Relaxed structures: P-3m1 Pr2O3(0001) on P41212 TeO2(110)

4 cells of Pr2O3(0001) on 1 of TeO2(110), with [1-100] along [1-10]; the film is strained by +0.5% and −2.1% in the plane and +1.3% along its normal. The learned potential PET-MAD placed the film on the substrate, for up to three pairs of terminations. DFT then relaxed up to 6 Å on each side of the interface, with the rest of the substrate held and the rest of the film rigid, and the same atoms of each slab alone.

The interface (84 O, 24 Pr and 24 Te atoms), relaxed in r2SCAN+rVV10:
132
Lattice="6.7541 0 0 0 7.6001 0 0 0 53.76" pbc="T T F"
O 4.801 0.999 6.941
Te 0.072 0.448 7.404
Te 3.284 1.982 7.409
O 2.216 0.449 7.673
O 0.128 1.951 8.517
O 6.411 6.646 8.542
O 3.731 2.397 9.22
O 2.911 5.323 9.283
O 5.436 4.394 10.028
O 1.33 3.455 10.37
Te 3.365 4.003 10.446
Te 6.615 5.776 10.539
Te 0.114 2.041 10.644
Te 3.362 7.571 10.734
O 1.271 0.549 10.813
O 5.359 7.1 11.095
O 2.868 6.176 11.943
O 3.705 1.386 11.959
O 6.356 5.154 12.578
O 0.426 2.323 12.719
O 4.713 3.311 13.585
O 2.041 4.289 13.585
Te 0 3.8 13.837
Te 3.531 1.9 13.992
Te 3.223 5.7 13.992
Te 0 0 14.146
O 4.713 0.489 14.399
O 2.041 7.111 14.399
O 0.407 1.411 15.328
O 6.347 6.189 15.328
O 3.784 2.389 16.033
O 2.97 5.211 16.033
O 1.336 3.311 16.962
O 5.418 4.289 16.962
Te 3.377 3.8 17.214
Te 0.154 1.9 17.369
Te 6.6 5.7 17.369
Te 3.377 0 17.523
O 1.336 0.489 17.776
O 5.418 7.111 17.776
O 3.784 1.411 18.705
O 2.97 6.189 18.705
O 0.407 2.389 19.41
O 6.347 5.211 19.41
O 4.713 3.311 20.339
O 2.041 4.289 20.339
Te 0 3.8 20.592
Te 3.531 1.9 20.746
Te 3.223 5.7 20.746
Te 0 0 20.9
O 4.713 0.489 21.153
O 2.041 7.111 21.153
O 6.311 6.105 21.976
O 0.376 1.33 22.188
O 3.956 2.412 22.795
O 3.096 5.213 22.794
O 1.46 3.261 23.503
Te 3.398 3.774 23.983
O 5.519 4.368 23.995
Te 6.673 5.856 24.03
Te 0.225 1.977 24.174
O 5.481 7.282 24.297
Te 3.453 0.142 24.362
O 1.348 0.59 24.721
O 3.869 1.462 25.546
O 3.11 6.254 25.629
O 0.769 3.015 26.101
O 6.675 5.8 26.126
Te 0.058 4.308 27.211
Te 2.734 6.747 27.531
O 1.746 5.029 27.959
O 4.395 6.179 28.06
O 2.548 6.911 29.773
O 6.045 1.12 29.954
O 2.681 2.961 29.998
O 6.114 4.827 30.043
Pr 4.895 6.758 30.382
Pr 1.588 4.898 30.598
Pr 1.46 1.157 30.716
Pr 4.865 2.961 30.663
O 3.811 1.088 32.139
O 3.771 4.981 32.053
O 0.481 2.983 32.181
O 0.544 6.817 32.155
Pr 6.151 4.925 33.617
Pr 2.764 6.815 33.63
Pr 6.116 1.096 33.651
Pr 2.73 3.008 33.661
O 1.593 1.112 34.32
O 4.971 3.026 34.275
O 1.598 4.912 34.318
O 4.986 6.797 34.32
O 6.143 1.112 36.07
O 2.766 3.012 36.07
O 6.143 4.912 36.07
O 2.766 6.812 36.07
Pr 1.61 1.111 36.734
Pr 4.987 3.011 36.734
Pr 1.61 4.911 36.734
Pr 4.987 6.811 36.734
O 3.881 1.111 38.247
O 0.504 3.011 38.247
O 3.881 4.911 38.247
O 0.504 6.811 38.247
Pr 6.149 1.111 39.761
Pr 2.772 3.011 39.761
Pr 6.149 4.911 39.761
Pr 2.772 6.811 39.761
O 1.617 1.111 40.426
O 4.994 3.011 40.426
O 1.617 4.911 40.426
O 4.994 6.811 40.426
O 6.156 1.113 42.215
O 2.779 3.013 42.215
O 6.156 4.913 42.215
O 2.779 6.813 42.215
Pr 1.628 1.11 42.911
Pr 5.005 3.01 42.911
Pr 1.628 4.91 42.911
Pr 5.005 6.81 42.911
O 3.909 1.118 44.443
O 0.532 3.018 44.443
O 3.909 4.918 44.443
O 0.532 6.818 44.443
Pr 6.214 1.111 46.009
Pr 2.837 3.011 46.009
Pr 6.214 4.912 46.009
Pr 2.837 6.811 46.009
O 1.687 1.112 46.687
O 5.064 3.012 46.687
O 1.687 4.912 46.687
O 5.064 6.812 46.687

The strained slab of P-3m1 Pr2O3(0001) alone (36 O and 24 Pr atoms), relaxed in r2SCAN+rVV10:
60
Lattice="6.7541 0 0 0 7.6001 0 0 0 30.24" pbc="T T F"
O 6.068 1.115 6.806
O 2.692 3.015 6.799
O 6.068 4.915 6.808
O 2.692 6.815 6.799
Pr 1.537 1.115 7.465
Pr 4.911 3.015 7.465
Pr 1.538 4.915 7.465
Pr 4.911 6.816 7.466
O 3.849 1.114 9
O 0.48 3.014 9.004
O 3.847 4.915 9.001
O 0.48 6.815 9.004
Pr 6.141 1.114 10.51
Pr 2.761 3.014 10.51
Pr 6.14 4.914 10.51
Pr 2.761 6.814 10.51
O 1.609 1.114 11.183
O 4.986 3.014 11.179
O 1.608 4.914 11.183
O 4.986 6.814 11.18
O 6.151 1.114 12.944
O 2.774 3.014 12.944
O 6.151 4.914 12.944
O 2.774 6.814 12.944
Pr 1.618 1.113 13.608
Pr 4.995 3.013 13.608
Pr 1.618 4.913 13.608
Pr 4.995 6.813 13.608
O 3.889 1.113 15.121
O 0.512 3.013 15.121
O 3.889 4.913 15.121
O 0.512 6.813 15.121
Pr 6.157 1.113 16.635
Pr 2.78 3.013 16.635
Pr 6.157 4.913 16.635
Pr 2.78 6.814 16.635
O 1.625 1.113 17.3
O 5.002 3.013 17.3
O 1.625 4.913 17.3
O 5.002 6.813 17.3
O 6.164 1.115 19.089
O 2.787 3.015 19.089
O 6.164 4.915 19.089
O 2.787 6.815 19.089
Pr 1.637 1.112 19.785
Pr 5.014 3.013 19.785
Pr 1.637 4.912 19.785
Pr 5.014 6.812 19.785
O 3.917 1.12 21.317
O 0.54 3.02 21.317
O 3.917 4.92 21.317
O 0.54 6.82 21.317
Pr 6.222 1.113 22.883
Pr 2.845 3.014 22.883
Pr 6.222 4.914 22.883
Pr 2.845 6.814 22.883
O 1.695 1.114 23.561
O 5.072 3.014 23.561
O 1.695 4.914 23.561
O 5.072 6.814 23.561

The interface (84 O, 24 Pr and 24 Te atoms), relaxed in r2SCAN+rVV10:
132
Lattice="6.7541 0 0 0 7.6001 0 0 0 53.76" pbc="T T F"
O 5.139 2.938 6.913
Te 3.637 2.231 7.61
Te 6.246 7.58 7.719
O 4.346 0.399 7.916
O 0.322 1.213 8.836
O 6.204 6.059 8.786
O 3.799 2.478 9.518
O 2.92 5.314 9.622
O 1.272 3.252 10.391
O 5.357 4.215 10.644
Te 3.271 3.938 10.77
Te 0.089 1.886 10.909
Te 6.542 5.653 10.867
Te 3.306 7.555 11.039
O 1.258 0.441 11.34
O 5.351 7.076 11.268
O 3.745 1.356 12.259
O 2.918 6.146 12.257
O 0.411 2.395 12.924
O 6.377 5.246 12.966
O 4.713 3.311 13.88
O 2.041 4.289 13.88
Te 0 3.8 14.133
Te 3.531 1.9 14.288
Te 3.223 5.7 14.288
Te 0 0 14.442
O 4.713 0.489 14.695
O 2.041 7.111 14.695
O 0.407 1.411 15.624
O 6.347 6.189 15.624
O 3.784 2.389 16.329
O 2.97 5.211 16.329
O 1.336 3.311 17.258
O 5.418 4.289 17.258
Te 3.377 3.8 17.511
Te 0.154 1.9 17.665
Te 6.6 5.7 17.665
Te 3.377 0 17.819
O 1.336 0.489 18.072
O 5.418 7.111 18.072
O 3.784 1.411 19.001
O 2.97 6.189 19.001
O 0.407 2.389 19.706
O 6.347 5.211 19.706
O 4.713 3.311 20.635
O 2.041 4.289 20.635
Te 0 3.8 20.888
Te 3.531 1.9 21.042
Te 3.223 5.7 21.042
Te 0 0 21.196
O 4.713 0.489 21.449
O 2.041 7.111 21.449
O 0.35 1.434 22.35
O 6.369 6.187 22.402
O 3.944 2.391 23.136
O 3.139 5.295 23.113
O 1.473 3.366 23.521
Te 3.353 3.803 24.247
O 5.473 4.321 24.193
Te 0.312 2.115 24.38
Te 3.383 0.034 24.542
Te 6.613 5.795 24.475
O 1.402 0.622 24.718
O 5.39 7.148 24.814
O 2.757 6.141 25.638
O 1.109 3.121 25.987
O 3.682 0.864 26.211
O 6.388 5.433 26.629
Te 3.203 6.796 27.496
Te 0.483 4.059 27.559
O 2.138 4.932 28.006
O 1.801 0.199 28.086
O 6.664 4.842 29.739
O 6.565 1.112 29.937
O 3.42 6.7 30.004
O 3.289 2.897 30.093
Pr 2.06 0.985 30.376
Pr 2.167 4.821 30.587
Pr 5.502 2.948 30.717
Pr 5.624 6.768 30.655
O 1.045 6.738 32.032
O 0.977 3.037 32.113
O 4.592 1.037 32.214
O 4.542 4.867 32.162
Pr 0.007 1.077 33.645
Pr 3.394 2.954 33.64
Pr 3.429 6.777 33.629
Pr 0.019 4.857 33.664
O 2.245 1.061 34.292
O 5.606 2.967 34.332
O 2.259 4.871 34.292
O 5.63 6.768 34.33
O 0.036 1.067 36.076
O 3.413 2.967 36.076
O 0.036 4.867 36.076
O 3.413 6.767 36.076
Pr 2.257 1.067 36.74
Pr 5.634 2.967 36.74
Pr 2.257 4.867 36.74
Pr 5.634 6.767 36.74
O 4.528 1.067 38.253
O 1.151 2.967 38.253
O 4.528 4.867 38.253
O 1.151 6.767 38.253
Pr 0.042 1.067 39.767
Pr 3.419 2.967 39.767
Pr 0.042 4.867 39.767
Pr 3.419 6.767 39.767
O 2.265 1.067 40.432
O 5.642 2.967 40.432
O 2.265 4.867 40.432
O 5.642 6.767 40.432
O 0.049 1.069 42.22
O 3.426 2.969 42.22
O 0.049 4.869 42.22
O 3.426 6.769 42.22
Pr 2.276 1.066 42.916
Pr 5.653 2.966 42.916
Pr 2.276 4.866 42.916
Pr 5.653 6.766 42.916
O 4.556 1.073 44.449
O 1.179 2.973 44.449
O 4.556 4.873 44.449
O 1.179 6.773 44.449
Pr 0.107 1.067 46.015
Pr 3.484 2.967 46.015
Pr 0.107 4.867 46.015
Pr 3.484 6.767 46.015
O 2.334 1.067 46.693
O 5.711 2.967 46.693
O 2.334 4.867 46.693
O 5.711 6.767 46.693
